Relaxed crystal structures

Co3Sn2 (Pnma), relaxed in r2SCAN:
{"group": "Pnma", "cell": {"a": 7.166, "b": 5.119, "c": 8.339}, "sites": [["Co", "8d", 0.2238, 0.0099, 0.1212], ["Co", "4c", 0.9123, 0.25, 0.1213], ["Sn", "4c", 0.5567, 0.25, 0.0967], ["Sn", "4c", 0.6054, 0.25, 0.6509]]}

Co8Sn (I4/mmm), relaxed in r2SCAN:
{"group": "I4/mmm", "cell": {"a": 7.672, "c": 3.625}, "sites": [["Sn", "2a", 0, 0, 0], ["Co", "8h", 0.3213, 0.3213, 0], ["Co", "8i", 0.3448, 0, 0]]}

Co8Sn (I4/mmm), relaxed in PBEsol:
{"group": "I4/mmm", "cell": {"a": 7.554, "c": 3.563}, "sites": [["Sn", "2a", 0, 0, 0], ["Co", "8h", 0.3211, 0.3211, 0], ["Co", "8i", 0.3456, 0, 0]]}

Co8Sn (R-3), relaxed in r2SCAN:
{"group": "R-3", "cell": {"a": 7.07, "c": 7.503}, "sites": [["Sn", "3a", 0, 0, 0], ["Co", "6c", 0, 0, 0.3427], ["Co", "18f", 0.3479, 0.0012, 0.1123]]}

Co4Sn (I4/m), relaxed in r2SCAN:
{"group": "I4/m", "cell": {"a": 5.873, "c": 3.704}, "sites": [["Sn", "2a", 0, 0, 0], ["Co", "8h", 0.1877, 0.4073, 0]]}

Co4Sn (R-3m), relaxed in r2SCAN:
{"group": "R-3m", "cell": {"a": 4.149, "c": 12.917}, "sites": [["Sn", "3a", 0, 0, 0], ["Co", "6c", 0, 0, 0.2025], ["Co", "6c", 0, 0, 0.4087]]}
